Relaxed surfaces of Cu3Ru4O12 (Im-3)

Miller indices refer to the conventional cell with roughly a = 7.4 Å. A slab's termination, or an adsorbate's site, needn't be the most stable one. Unless it was free, the lattice is the bulk crystal's, which may come from another functional.

A (100) slab with S added as an adsorbate (9 Cu, 36 O, 12 Ru and 1 S atoms, net moment 0.1 μB), relaxed in RPBE with the first 31 atoms held:
58
Lattice="7.4337 0 0 0 7.4337 0 0 0 24.2406" pbc="T T F"
O 2.15 0.001 5.928
O 5.288 -0.001 5.917
O 3.717 2.269 6.001
O 3.718 5.165 6.001
Ru 5.483 1.799 6.545
Ru 5.484 5.633 6.546
Ru 1.952 1.801 6.552
Ru 1.953 5.634 6.552
O 1.446 3.717 6.802
O 5.992 3.717 6.796
O 7.433 1.385 6.931
O 0 6.049 6.931
Cu 7.432 3.717 8.223
Cu 7.431 0 8.315
Cu 3.72 0 8.419
O 2.415 1.385 8.373
O 5.021 1.383 8.365
O 2.415 6.049 8.373
O 5.019 6.049 8.365
O 0 1.33 9.74
O 1.393 3.717 9.677
O 6.041 3.717 9.677
O 0 6.104 9.74
Ru 1.858 1.858 10.205
Ru 5.575 1.858 10.205
Ru 1.858 5.575 10.205
Ru 5.575 5.575 10.205
O 2.324 0 10.734
O 5.11 0 10.734
O 3.717 2.387 10.671
O 3.717 5.047 10.671
O 6.125 2.327 12.027
O 1.37 2.372 12.046
Cu 7.432 3.742 12.034
Cu 3.717 3.73 12.092
O 1.328 5.11 12.071
O 6.06 5.09 12.081
Cu 3.716 7.406 12.065
O 2.261 7.432 13.323
O 5.104 7.419 13.401
O 3.76 2.362 13.463
O 3.67 5.071 13.502
Ru 1.917 1.838 13.92
Ru 5.643 1.845 13.856
Ru 1.795 5.57 13.955
Ru 5.559 5.555 14.051
O 0.023 1.368 14.241
O 7.372 6.055 14.412
O 5.977 3.663 14.525
O 1.446 3.729 14.602
O 2.354 1.362 15.701
O 4.98 5.954 15.74
O 5.237 1.31 15.827
Cu 0.057 3.178 15.834
O 2.141 6.248 15.753
Cu 3.705 7.374 15.825
Cu 0.661 0.097 16.137
S 6.496 1.46 16.927

A (100) slab with S added as an adsorbate (9 Cu, 36 O, 12 Ru and 1 S atoms, net moment 1.4 μB), relaxed in RPBE with the first 31 atoms held:
58
Lattice="7.4337 0 0 0 7.4337 0 0 0 24.2406" pbc="T T F"
O 2.15 0.001 5.928
O 5.288 -0.001 5.917
O 3.717 2.269 6.001
O 3.718 5.165 6.001
Ru 5.483 1.799 6.545
Ru 5.484 5.633 6.546
Ru 1.952 1.801 6.552
Ru 1.953 5.634 6.552
O 1.446 3.717 6.802
O 5.992 3.717 6.796
O 7.433 1.385 6.931
O 0 6.049 6.931
Cu 7.432 3.717 8.223
Cu 7.431 0 8.315
Cu 3.72 0 8.419
O 2.415 1.385 8.373
O 5.021 1.383 8.365
O 2.415 6.049 8.373
O 5.019 6.049 8.365
O 0 1.33 9.74
O 1.393 3.717 9.677
O 6.041 3.717 9.677
O 0 6.104 9.74
Ru 1.858 1.858 10.205
Ru 5.575 1.858 10.205
Ru 1.858 5.575 10.205
Ru 5.575 5.575 10.205
O 2.324 0 10.734
O 5.11 0 10.734
O 3.717 2.387 10.671
O 3.717 5.047 10.671
Cu 0.012 3.717 12.039
Cu 3.722 0.001 12.07
O 1.363 2.347 12.057
O 6.091 2.356 12.076
Cu 3.725 3.717 12.091
O 1.364 5.085 12.056
O 6.093 5.081 12.076
O 2.273 7.433 13.343
O 5.1 0 13.442
O 3.734 2.362 13.512
O 3.735 5.069 13.514
Ru 1.88 1.868 13.917
Ru 5.584 1.859 13.906
Ru 1.883 5.563 13.917
Ru 5.585 5.576 13.905
O 7.401 1.443 14.359
O 7.402 5.989 14.361
O 1.541 3.716 14.599
O 5.868 3.717 14.643
Cu 0.008 3.721 15.65
Cu 0.574 7.433 15.729
O 2.167 1.347 15.759
O 2.17 6.082 15.757
Cu 3.486 0.001 15.93
O 5.237 1.252 16.047
O 5.238 6.19 16.049
S 6.019 0.005 16.697

A (100) slab with S added as an adsorbate (9 Cu, 36 O, 12 Ru and 1 S atoms, net moment 3.4 μB), relaxed in RPBE with the first 31 atoms held:
58
Lattice="7.4337 0 0 0 7.4337 0 0 0 24.2406" pbc="T T F"
O 2.15 0.001 5.928
O 5.288 -0.001 5.917
O 3.717 2.269 6.001
O 3.718 5.165 6.001
Ru 5.483 1.799 6.545
Ru 5.484 5.633 6.546
Ru 1.952 1.801 6.552
Ru 1.953 5.634 6.552
O 1.446 3.717 6.802
O 5.992 3.717 6.796
O 7.433 1.385 6.931
O 0 6.049 6.931
Cu 7.432 3.717 8.223
Cu 7.431 0 8.315
Cu 3.72 0 8.419
O 2.415 1.385 8.373
O 5.021 1.383 8.365
O 2.415 6.049 8.373
O 5.019 6.049 8.365
O 0 1.33 9.74
O 1.393 3.717 9.677
O 6.041 3.717 9.677
O 0 6.104 9.74
Ru 1.858 1.858 10.205
Ru 5.575 1.858 10.205
Ru 1.858 5.575 10.205
Ru 5.575 5.575 10.205
O 2.324 0 10.734
O 5.11 0 10.734
O 3.717 2.387 10.671
O 3.717 5.047 10.671
Cu 7.418 3.722 12.042
O 1.341 5.093 12.03
O 6.052 5.092 12.047
Cu 3.715 0.014 12.094
O 1.312 2.322 12.082
O 6.121 2.309 12.086
Cu 3.731 3.714 12.069
O 2.333 0.024 13.461
O 5.106 0.034 13.45
O 3.736 2.392 13.476
O 3.701 5.056 13.481
Ru 1.872 1.927 13.903
Ru 5.59 1.903 13.921
Ru 1.836 5.565 13.866
Ru 5.542 5.611 13.929
O 7.395 6.073 14.207
O 0.004 1.445 14.534
O 1.534 3.737 14.55
O 5.978 3.717 14.578
Cu 0.527 7.407 15.548
Cu 0.043 4.223 15.689
O 5.231 5.867 15.796
O 4.994 1.531 16.001
O 2.432 1.579 16.035
O 1.673 5.947 16.054
Cu 3.501 6.196 16.188
S 3.723 1.021 16.665

A (110) slab (6 Cu, 24 O and 8 Ru atoms, net moment 1.4 μB), relaxed in RPBE with the first 25 atoms held:
38
Lattice="6.4378 0 0 -2.1459 6.0696 0 0 0 24.2298" pbc="T T F"
O 1.765 0.371 5.906
O 4.53 4.281 5.906
O 4.305 1.508 6.286
Cu -2.056 6.006 6.752
Ru 3.193 0.099 6.963
Ru 5.263 3.027 6.963
O 0.139 4.454 7.607
O 0.1 1.671 7.747
O 2.75 5.418 7.747
O 2.733 0.995 8.582
O 4.264 3.161 8.582
Ru 1.073 1.517 9.529
Cu 4.292 1.517 9.529
O 1.572 3.441 9.484
Cu 0 4.552 9.529
Ru 3.219 4.552 9.529
O -1.572 5.664 9.573
O -0.574 2.035 10.513
O 2.182 5.933 10.513
O 2.11 1.355 11.216
O 3.718 3.629 11.216
O -0.036 4.578 11.454
Ru 3.219 0 12.157
Ru -1.073 3.035 12.157
Cu 2.146 3.035 12.157
O 4.369 1.463 12.842
O 0.6 2.393 13.054
O 2.235 4.706 13.054
O 2.126 0.135 13.874
O 4.873 4.021 13.874
Ru 1.036 1.594 14.721
Ru 3.135 4.561 14.721
Cu 4.323 1.495 14.828
Cu 0.027 4.533 14.906
O 5.894 0.384 14.985
O 2.77 2.593 15.003
O 0.114 2.814 15.749
O 1.677 5.024 15.749

A (110) slab with H added as an adsorbate (6 Cu, 1 H, 24 O and 8 Ru atoms, net moment 0.5 μB), relaxed in RPBE with the first 25 atoms held:
39
Lattice="6.4378 0 0 -2.1459 6.0696 0 0 0 24.2298" pbc="T T F"
O 1.765 0.371 5.906
O 4.53 4.281 5.906
O 4.305 1.508 6.286
Cu -2.056 6.006 6.752
Ru 3.193 0.099 6.963
Ru 5.263 3.027 6.963
O 0.139 4.454 7.607
O 0.1 1.671 7.747
O 2.75 5.418 7.747
O 2.733 0.995 8.582
O 4.264 3.161 8.582
Ru 1.073 1.517 9.529
Cu 4.292 1.517 9.529
O 1.572 3.441 9.484
Cu 0 4.552 9.529
Ru 3.219 4.552 9.529
O -1.572 5.664 9.573
O -0.574 2.035 10.513
O 2.182 5.933 10.513
O 2.11 1.355 11.216
O 3.718 3.629 11.216
O -0.036 4.578 11.454
Ru 3.219 0 12.157
Ru -1.073 3.035 12.157
Cu 2.146 3.035 12.157
O 4.386 1.461 12.85
O 0.601 2.392 13.059
O 2.145 4.677 13.131
O 4.897 4.04 13.834
O 2.153 0.182 13.885
Ru 1.039 1.611 14.735
Ru 3.228 4.558 14.704
Cu 4.345 1.499 14.853
Cu -0.019 4.551 14.904
O 5.904 0.349 14.992
O 2.811 2.641 15.065
O 0.098 2.811 15.781
O 1.572 5.076 15.932
H 1.573 4.436 16.667

A (110) slab with H added as an adsorbate (6 Cu, 1 H, 24 O and 8 Ru atoms, net moment 2.1 μB), relaxed in RPBE with the first 27 atoms held:
39
Lattice="6.4378 0 0 -2.1459 6.0696 0 0 0 24.2298" pbc="T T F"
O 0.101 2.816 5.985
O 1.67 5.035 5.985
O 5.891 0.387 6.743
O 2.762 2.599 6.717
Cu 0.022 4.536 6.826
Cu 4.318 1.499 6.889
Ru 1.033 1.596 7.007
Ru 3.131 4.564 7.007
O 2.122 0.136 7.855
O 4.871 4.024 7.855
O 0.597 2.391 8.676
O 2.237 4.709 8.676
O 4.328 1.492 8.87
Ru 3.219 0 9.573
Ru -1.073 3.035 9.573
Cu 2.146 3.035 9.573
O -0.036 4.578 10.276
O 2.11 1.355 10.513
O 3.718 3.629 10.513
O -0.574 2.035 11.216
O 2.182 5.933 11.216
Ru 1.073 1.517 12.201
Cu 4.292 1.517 12.201
O 1.572 3.441 12.245
Cu 0 4.552 12.201
Ru 3.219 4.552 12.201
O -1.572 5.664 12.157
O 2.733 1.019 13.188
O 4.243 3.153 13.187
O 0.078 1.667 14.013
O 2.746 5.44 14.014
O 0.147 4.448 14.091
Ru 3.141 0.014 14.741
Ru 5.325 3.104 14.741
Cu -2.072 6.017 15.038
O 4.257 1.542 15.675
O 1.754 0.403 15.855
O 4.497 4.282 15.855
H 3.655 1.968 16.313

A (110) slab with OH added as an adsorbate (6 Cu, 1 H, 25 O and 8 Ru atoms, net moment 1.6 μB), relaxed in RPBE with the first 25 atoms held:
40
Lattice="6.4378 0 0 -2.1459 6.0696 0 0 0 24.2298" pbc="T T F"
O 1.765 0.371 5.906
O 4.53 4.281 5.906
O 4.305 1.508 6.286
Cu -2.056 6.006 6.752
Ru 3.193 0.099 6.963
Ru 5.263 3.027 6.963
O 0.139 4.454 7.607
O 0.1 1.671 7.747
O 2.75 5.418 7.747
O 2.733 0.995 8.582
O 4.264 3.161 8.582
Ru 1.073 1.517 9.529
Cu 4.292 1.517 9.529
O 1.572 3.441 9.484
Cu 0 4.552 9.529
Ru 3.219 4.552 9.529
O -1.572 5.664 9.573
O -0.574 2.035 10.513
O 2.182 5.933 10.513
O 2.11 1.355 11.216
O 3.718 3.629 11.216
O -0.036 4.578 11.454
Ru 3.219 0 12.157
Ru -1.073 3.035 12.157
Cu 2.146 3.035 12.157
O 4.408 1.426 12.765
O 0.606 2.476 13.141
O 2.155 4.691 13.143
O 4.745 4.003 13.649
O 2.094 0.18 13.772
Cu 4.372 1.415 14.706
Ru 1.113 1.485 14.676
O 5.903 0.371 14.788
Ru 3.304 4.498 14.751
O 2.886 2.507 14.911
O 1.945 4.87 15.953
O 0.577 2.312 16.169
Cu 0.24 4.214 16.182
O 4.739 4.284 16.328
H 4.375 4.678 17.136

A (110) slab (6 Cu, 24 O and 8 Ru atoms, net moment 0.6 μB), relaxed in RPBE with the first 25 atoms held:
38
Lattice="6.4378 0 0 -2.1459 6.0696 0 0 0 24.2298" pbc="T T F"
O 1.765 0.371 5.906
O 4.53 4.281 5.906
O 4.305 1.508 6.286
Cu -2.056 6.006 6.752
Ru 3.193 0.099 6.963
Ru 5.263 3.027 6.963
O 0.139 4.454 7.607
O 0.1 1.671 7.747
O 2.75 5.418 7.747
O 2.733 0.995 8.582
O 4.264 3.161 8.582
Ru 1.073 1.517 9.529
Cu 4.292 1.517 9.529
O 1.572 3.441 9.484
Cu 0 4.552 9.529
Ru 3.219 4.552 9.529
O -1.572 5.664 9.573
O -0.574 2.035 10.513
O 2.182 5.933 10.513
O 2.11 1.355 11.216
O 3.718 3.629 11.216
O -0.036 4.578 11.454
Ru 3.219 0 12.157
Ru -1.073 3.035 12.157
Cu 2.146 3.035 12.157
O 4.386 1.451 12.737
O 0.623 2.436 13.175
O 2.203 4.671 13.175
O 2.195 0.092 13.843
O 4.937 3.968 13.843
Ru 1.149 1.404 14.647
Ru 3.351 4.517 14.647
O 5.934 0.356 14.68
Cu 4.431 1.418 14.683
O 2.931 2.48 14.887
O 0.958 1.723 16.431
O 2.993 4.593 16.432
Cu 1.914 3.201 16.937

A (211) slab (12 Cu, 48 O and 16 Ru atoms, net moment 23.8 μB), relaxed in r2SCAN with the first 30 atoms held:
76
Lattice="6.3571 0 0 0 10.3811 0 0 0 27.1009" pbc="T T F"
O 5.775 6.116 11.348
O 0.582 3.552 11.76
O 6.331 0.926 12.135
Cu 2.119 2.595 12.276
Ru 5.298 2.595 12.276
O 2.093 5.903 12.294
Cu 2.119 7.786 12.276
Ru 5.298 7.786 12.276
O 2.145 9.669 12.258
O 4.264 4.265 12.417
O 3.656 1.638 12.792
O 4.82 9.456 13.204
O 0.582 7.754 13.363
O 4.264 6.829 13.651
Cu 0 0 13.774
Ru 3.179 0 13.774
Ru 3.179 5.191 13.774
O 2.093 3.552 13.897
O 5.775 2.627 14.186
O 1.537 0.926 14.345
O 2.701 8.743 14.756
O 2.093 6.116 15.132
O 4.212 0.713 15.291
Ru 1.06 2.595 15.273
Cu 4.238 2.595 15.273
O 4.264 4.478 15.255
Ru 1.06 7.786 15.273
Cu 4.238 7.786 15.273
O 0.026 9.456 15.414
O 5.775 6.829 15.789
O 0.366 0.017 6.959
Cu 1.986 0.447 7.806
Ru 5.325 10.291 8.009
O 3.784 1.021 8.109
O 1.603 2.408 8.238
O 4.667 8.614 8.443
O 4.214 6.265 9.2
Cu 6.136 7.622 9.245
Cu 0.029 2.64 9.262
O 0.108 4.475 9.27
O 2.04 9.434 9.279
O 6.212 0.759 9.448
Ru 3.125 2.516 9.358
Ru 3.119 7.75 9.393
O 1.45 6.786 9.623
O 2.7 4.253 10.133
O 4.823 2.667 10.343
O 2.249 1.559 10.704
Ru 1.041 5.145 10.704
Cu 4.258 5.188 10.731
Ru 1.043 10.33 10.768
O 6.256 8.756 10.868
O 3.621 7.933 11.195
O 0.591 4.245 16.231
O 2.716 2.6 16.329
O 0.079 1.645 16.716
Cu 2.148 5.168 16.702
Ru 5.313 5.173 16.773
Ru 5.333 10.366 16.837
O 4.153 8.786 16.876
O 3.661 6.138 17.237
O 1.529 7.827 17.208
O 4.835 3.54 17.85
O 4.217 0.936 18.135
Ru 3.19 2.443 18.169
O 6.355 9.739 18.198
O 2.304 4.295 18.323
Ru 3.28 7.672 18.266
Cu 6.318 7.915 18.306
Cu 0.083 2.609 18.408
O 6.2 5.986 18.361
O 1.709 1.851 18.932
O 4.725 7.921 19.303
Ru 1.138 5.221 19.478
O 2.248 6.697 19.605
O 0.251 3.745 19.938

A (100) slab (9 Cu, 36 O and 12 Ru atoms, net moment 17.9 μB), relaxed in r2SCAN with the first 19 atoms held:
57
Lattice="7.3406 0 0 0 7.3406 0 0 0 24.1218" pbc="T T F"
O 0 1.309 10.925
O 1.354 3.67 10.88
O 5.987 3.67 10.88
O 0 6.032 10.925
Ru 1.835 1.835 11.406
Ru 5.505 1.835 11.406
Ru 1.835 5.505 11.406
Ru 5.505 5.505 11.406
O 2.317 0 11.933
O 5.024 0 11.933
O 3.67 2.361 11.888
O 3.67 4.979 11.888
Cu 3.67 0 13.242
O 1.309 2.317 13.242
O 6.032 2.317 13.242
Cu 0 3.67 13.242
Cu 3.67 3.67 13.242
O 1.309 5.024 13.242
O 6.032 5.024 13.242
O 2.122 0.003 7.169
O 5.254 0.004 7.18
O 3.67 2.245 7.328
O 3.667 5.107 7.322
Ru 1.926 1.782 7.815
Ru 5.438 1.785 7.805
Ru 1.916 5.541 7.821
Ru 5.422 5.566 7.796
O 1.388 3.665 8.111
O 5.95 3.674 8.096
O 0.013 1.361 8.206
O 0.003 5.979 8.203
Cu 7.335 3.671 9.475
Cu 0.003 7.338 9.543
O 2.383 1.341 9.593
O 4.969 1.341 9.589
O 2.376 6.002 9.591
O 4.956 5.989 9.593
Cu 3.675 7.34 9.628
O 2.253 0.001 14.485
O 5.09 0 14.505
O 3.665 2.316 14.559
O 3.665 5.025 14.56
Ru 1.868 1.852 15.069
Ru 1.867 5.489 15.069
Ru 5.452 1.795 15.169
Ru 5.452 5.546 15.17
O 7.305 1.441 15.722
O 1.55 3.671 15.742
O 7.305 5.9 15.722
O 5.784 3.671 15.786
Cu 0.765 0.001 16.647
Cu 0.007 3.667 16.721
O 4.878 1.329 16.835
O 4.878 6.013 16.836
Cu 3.608 0.001 16.919
O 2.202 1.271 16.882
O 2.201 6.071 16.883

A (301) slab (15 Cu, 60 O and 20 Ru atoms, net moment 31.6 μB), relaxed in r2SCAN with the first 36 atoms held:
95
Lattice="7.3406 0 0 3.6703 11.6065 0 0 0 26.317" pbc="T T F"
O 1.309 2.445 11.12
O 6.032 2.445 11.12
O 3.67 7.311 11.315
O 7.341 11.097 11.562
Cu 3.67 4.643 11.853
Ru 5.505 10.446 11.853
Ru 9.176 10.446 11.853
O 3.67 9.794 12.143
O 3.67 1.974 12.39
O 6.032 6.84 12.585
O 8.65 6.84 12.585
O 1.354 0.414 12.932
O 5.987 0.414 12.932
Ru 1.835 2.321 13.013
Ru 5.505 2.321 13.013
Cu 3.67 8.125 13.013
Cu 7.341 8.125 13.013
O 2.317 4.229 13.094
O 5.024 4.229 13.094
O 6.032 9.409 13.441
O 8.65 9.409 13.441
O 7.341 2.668 13.637
O 3.67 6.455 13.883
Cu 0 0 14.174
Ru 1.835 5.803 14.174
Ru 5.505 5.803 14.174
O 7.341 5.152 14.464
O 3.67 8.938 14.711
O 2.361 2.198 14.907
O 4.979 2.198 14.907
Cu 3.67 3.482 15.335
Cu 7.341 3.482 15.335
O 5.987 7.378 15.253
O 8.694 7.378 15.253
Ru 5.505 9.285 15.335
Ru 9.176 9.285 15.335
Cu 7.338 2.522 7.503
O 3.664 11.32 7.88
O 2.467 4.497 8.01
O 5.117 4.574 7.982
O 6.053 9.906 8.166
O 8.623 9.891 8.168
O 1.557 1.877 8.266
O 5.799 1.871 8.312
Cu 3.717 5.808 8.362
Ru 5.451 11.544 8.476
Ru 9.22 11.527 8.485
Cu 6.551 5.71 8.602
O 5.129 7.003 8.801
O 2.448 7.051 8.864
O 3.67 0.407 8.992
O 7.375 4.045 8.98
Cu 7.336 9.292 9.396
Ru 5.458 3.443 9.514
Ru 1.906 3.543 9.452
O 3.669 2.866 9.899
O 7.362 6.743 9.954
O 4.976 11.529 10.305
O 9.71 11.529 10.31
O 2.252 5.045 10.649
Ru 9.2 6.968 10.584
Cu 3.652 1.162 10.705
Cu 7.346 1.199 10.742
O 5.073 5.041 10.659
Ru 5.485 6.998 10.693
O 5.959 8.906 10.698
O 8.711 8.906 10.689
O 5.046 11.186 15.408
O 9.636 11.184 15.406
O 2.387 4.769 15.747
O 4.956 4.766 15.746
O 7.341 9.6 15.946
O 7.338 1.781 16.159
Cu 7.343 6.876 16.54
Ru 1.821 1.159 16.584
Ru 5.515 1.161 16.576
O 3.667 0.545 16.948
O 7.342 4.328 17.042
O 9.708 9.245 17.235
O 4.989 9.262 17.243
O 5.192 2.734 17.644
Ru 1.933 4.566 17.563
Ru 5.412 4.571 17.558
O 2.141 2.733 17.65
Cu 7.353 10.447 17.658
Cu 3.668 10.57 17.684
O 6.026 6.444 17.907
O 8.666 6.44 17.901
O 1.327 0.177 18.059
O 5.993 0.162 18.05
O 3.676 4.938 18.204
Ru 5.46 8.069 18.622
Ru 9.242 8.06 18.623
O 7.352 8.817 18.64
O 3.679 7.837 19.209

A (111) slab (15 Cu, 60 O and 20 Ru atoms, net moment 33.7 μB), relaxed in r2SCAN with the first 38 atoms held:
95
Lattice="10.3811 0 0 5.1906 8.9903 0 0 0 24.4591" pbc="T T F"
O 6.116 0.571 10.284
O 2.627 3.408 10.284
O 6.829 5.011 10.284
O 8.743 0.123 10.841
O 0.926 1.357 10.841
O 5.903 7.51 10.841
Cu 10.381 2.997 10.866
O 9.456 4.636 10.892
O 12.019 5.871 10.892
Cu 7.786 7.492 10.866
O 9.669 7.474 10.892
Cu 12.976 7.492 10.866
O 3.552 0.982 11.448
O 7.754 2.585 11.448
O 4.265 5.423 11.448
Ru 0 0 11.926
Ru 5.191 0 11.926
Ru 2.595 4.495 11.926
Ru 7.786 4.495 11.926
O 11.307 3.568 12.403
O 7.817 6.405 12.403
O 12.019 8.008 12.403
Cu 2.595 1.498 12.985
O 5.903 1.517 12.96
Cu 7.786 1.498 12.985
O 9.669 1.48 13.011
O 3.552 3.12 12.96
O 6.116 4.354 12.96
Cu 5.191 5.994 12.985
O 14.646 7.633 13.011
O 6.829 8.867 13.011
O 8.743 3.979 13.567
O 12.945 5.582 13.567
O 9.456 8.42 13.567
Ru 5.191 2.997 14.045
Ru 10.381 2.997 14.045
Ru 7.786 7.492 14.045
Ru 12.976 7.492 14.045
O 9.865 3.094 6.241
O 13.151 6.997 6.241
O 8.128 7.89 6.241
Ru 10.472 2.997 7.783
Ru 7.74 7.413 7.783
Ru 12.931 7.571 7.783
O 7.999 0.366 8.173
O 1.508 1.88 8.173
Ru 5.191 2.997 8.192
O 6.065 6.745 8.173
O 4.11 1.565 8.513
O 6.971 2.777 8.513
O 4.491 4.649 8.513
O 11.165 4.607 8.557
O 8.789 6.008 8.557
O 11.19 7.365 8.557
Cu 7.89 4.389 8.714
Cu 13.016 4.639 8.714
Cu 10.237 8.953 8.714
O 9.424 2.515 9.326
O 13.872 6.904 9.326
O 7.847 8.561 9.326
Ru 7.801 1.438 9.808
Ru 2.536 1.515 9.808
Ru 5.235 6.036 9.808
Ru 10.381 5.994 9.813
O 7.909 0.408 14.497
O 1.589 1.937 14.497
O 6.073 6.646 14.497
Cu 5.158 0.015 15.134
O 4.246 1.662 15.107
O 6.819 2.846 15.107
Cu 2.624 4.516 15.134
O 4.507 4.482 15.107
Cu 7.789 4.459 15.134
O 11.134 4.478 15.072
O 8.692 6.099 15.072
O 11.317 7.404 15.072
O 9.436 2.402 15.673
O 13.965 6.971 15.673
O 7.743 8.608 15.673
Ru 7.752 1.335 16.116
Ru 2.47 1.61 16.116
Ru 5.349 6.046 16.116
Ru 10.381 5.994 16.377
O 6.13 0.633 16.573
O 2.674 3.365 16.573
O 6.768 4.992 16.573
Cu 10.46 2.954 17.163
Cu 7.709 7.445 17.163
Cu 12.975 7.582 17.163
O 8.567 0.243 17.31
O 1.117 1.45 17.31
O 9.687 4.586 17.324
O 11.948 6.096 17.324
O 5.888 7.298 17.31
O 9.509 7.299 17.324

A (310) slab (15 Cu, 60 O and 20 Ru atoms, net moment 28.4 μB), relaxed in r2SCAN with the first 31 atoms held:
95
Lattice="7.3406 0 0 -3.6703 11.6065 0 0 0 26.0265" pbc="T T F"
O 0 2.859 11.039
O -1.354 10.527 11.106
O 1.354 10.527 11.106
O 3.67 6.673 11.201
Cu 0 1.161 11.853
Cu 3.67 1.161 11.853
Ru -1.835 6.964 11.853
Ru 1.835 6.964 11.853
O 0 7.254 12.504
O 2.317 3.401 12.599
O 5.024 3.401 12.599
O 3.67 11.069 12.666
O -2.361 8.553 12.89
O 2.361 8.553 12.89
Cu 3.67 4.643 13.013
Ru -1.835 10.446 13.013
Ru 1.835 10.446 13.013
O 2.361 0.733 13.137
O 4.979 0.733 13.137
O 2.317 5.884 13.427
O 5.024 5.884 13.427
O 0 9.823 13.36
O 0 2.031 13.522
Ru 1.835 2.321 14.174
Ru 5.505 2.321 14.174
Cu 0 8.125 14.174
Cu 3.67 8.125 14.174
O 3.67 2.612 14.825
O -2.317 10.365 14.921
O 2.317 10.365 14.921
O 0 6.427 14.988
O 3.965 4.43 6.431
Cu 0.058 10.452 7.351
Ru 5.083 4.779 7.59
O -0.004 8.674 7.834
O 6.032 1.035 8.008
O 1.336 1.083 8.04
O -1.298 6.28 8.101
O 1.395 6.433 8.217
Cu 0 2.31 8.345
Ru -1.808 8.229 8.485
Ru 1.856 8.157 8.511
O -2.309 10.004 8.48
O 2.286 9.972 8.51
O 3.727 7.494 8.604
O 5.889 3.541 8.747
O -0.005 11.546 8.798
O 1.263 3.589 8.861
Cu 0.083 5.798 9.404
Ru 5.556 0.035 9.451
Ru 1.797 0.057 9.465
Cu 3.701 5.796 9.464
O 0.005 0.203 10.218
O 3.665 4.086 10.226
O -1.274 8.037 10.263
O 1.385 8.134 10.335
O 2.324 1.606 10.583
O 5.013 1.594 10.58
Ru 1.813 3.481 10.612
Ru 5.507 3.483 10.704
O -1.301 5.376 10.744
Cu 0.005 9.33 10.731
O 1.341 5.429 10.762
O 1.334 3.887 15.225
O 6.043 3.918 15.27
Ru 5.503 5.796 15.318
Cu 3.671 11.586 15.302
Ru 1.817 5.812 15.412
O -2.35 7.693 15.454
O 2.354 7.684 15.454
O 1.412 1.151 15.71
O 6.032 1.249 15.754
O 3.664 5.185 15.809
O 0.008 9.051 15.816
Ru -1.879 9.272 16.506
Ru 1.898 9.259 16.503
Cu 0.099 3.525 16.57
Cu 3.687 3.463 16.589
O 3.679 9.459 17.111
O 1.281 5.766 17.175
O -1.441 5.796 17.277
O 3.753 1.78 17.507
Ru 5.591 1.094 17.595
Ru 1.783 1.169 17.569
O -1.377 10.915 17.595
O 1.468 2.954 17.709
Cu 0.001 7.016 17.684
O 1.432 10.874 17.652
O 6.079 3.069 17.873
O 0.029 0.736 18.097
O -1.263 8.369 18.115
O 1.278 8.352 18.079
Cu 0.001 9.799 18.299
Ru 5.111 4.537 18.434
O 3.956 4.886 19.552

A (310) slab (15 Cu, 60 O and 20 Ru atoms, net moment 29.8 μB), relaxed in r2SCAN with the first 38 atoms held:
95
Lattice="7.3406 0 0 -3.6703 11.6065 0 0 0 25.9312" pbc="T T F"
Ru 1.835 0 11.106
Ru 5.505 0 11.106
Cu 0 5.803 11.106
Cu 3.67 5.803 11.106
O 0 0.291 11.757
O 3.67 4.105 11.92
O -1.354 8.043 11.853
O 1.354 8.043 11.853
O 2.361 1.589 12.143
O 4.979 1.589 12.143
Ru 1.835 3.482 12.267
Ru 5.505 3.482 12.267
Cu 0 9.285 12.267
O -1.309 5.375 12.39
O 1.309 5.375 12.39
O 0 2.859 12.613
O -1.354 10.527 12.68
O 1.354 10.527 12.68
O 3.67 6.673 12.776
Cu 0 1.161 13.427
Cu 3.67 1.161 13.427
Ru -1.835 6.964 13.427
Ru 1.835 6.964 13.427
O 0 7.254 14.079
O 2.317 3.401 14.174
O 5.024 3.401 14.174
O 3.67 11.069 14.241
O -2.361 8.553 14.464
O 2.361 8.553 14.464
Cu 3.67 4.643 14.588
Ru -1.835 10.446 14.588
Ru 1.835 10.446 14.588
O 2.361 0.733 14.711
O 4.979 0.733 14.711
O 0 9.823 14.935
O 2.317 5.884 15.002
O 5.024 5.884 15.002
O 0 2.031 15.097
O 0 1.758 7.324
O 2.334 5.713 7.284
O 5.006 5.713 7.284
O -2.302 11.111 7.522
O 2.302 11.111 7.522
Cu 3.67 6.968 7.635
Ru 1.775 1.26 7.799
Ru 5.566 1.26 7.799
O 2.292 3.038 7.805
O 5.048 3.038 7.805
O 3.67 0.591 7.863
O -2.364 8.204 8.113
O 2.364 8.204 8.113
O 0 4.513 8.201
Cu 3.67 10.478 8.628
Ru 1.839 4.685 8.668
Ru 5.502 4.685 8.668
Cu 0 10.524 8.718
O 3.67 4.886 9.433
O 0 8.784 9.416
O 1.368 1.202 9.631
O 5.973 1.202 9.631
O -1.349 6.264 9.826
O 1.349 6.264 9.826
Ru -1.855 8.133 9.861
Ru 1.855 8.133 9.861
Cu 0 2.421 10.028
O -2.355 10.081 9.989
O 2.355 10.081 9.989
O 1.35 3.632 10.393
O 5.991 3.632 10.393
O 3.67 7.556 10.367
O 0 11.392 10.444
Ru 1.863 2.285 15.741
Ru 5.477 2.285 15.741
Cu 3.67 8.121 15.696
Cu 0 8.133 15.811
O 3.67 2.41 16.455
O -2.248 10.554 16.534
O 2.248 10.554 16.534
O 0 6.433 16.72
Ru -1.832 5.826 16.841
Ru 1.832 5.826 16.841
Cu 0 0.141 16.966
O 1.455 3.937 16.978
O 5.886 3.937 16.978
O -2.379 7.693 16.984
O 2.379 7.693 16.984
O 1.286 1.449 17.4
O 6.054 1.449 17.4
O 3.67 5.403 17.535
Cu 0 2.88 17.565
O 0 9.042 17.571
Cu 3.67 3.577 17.877
Ru -1.924 9.285 17.896
Ru 1.924 9.285 17.896
O 3.67 9.468 18.622
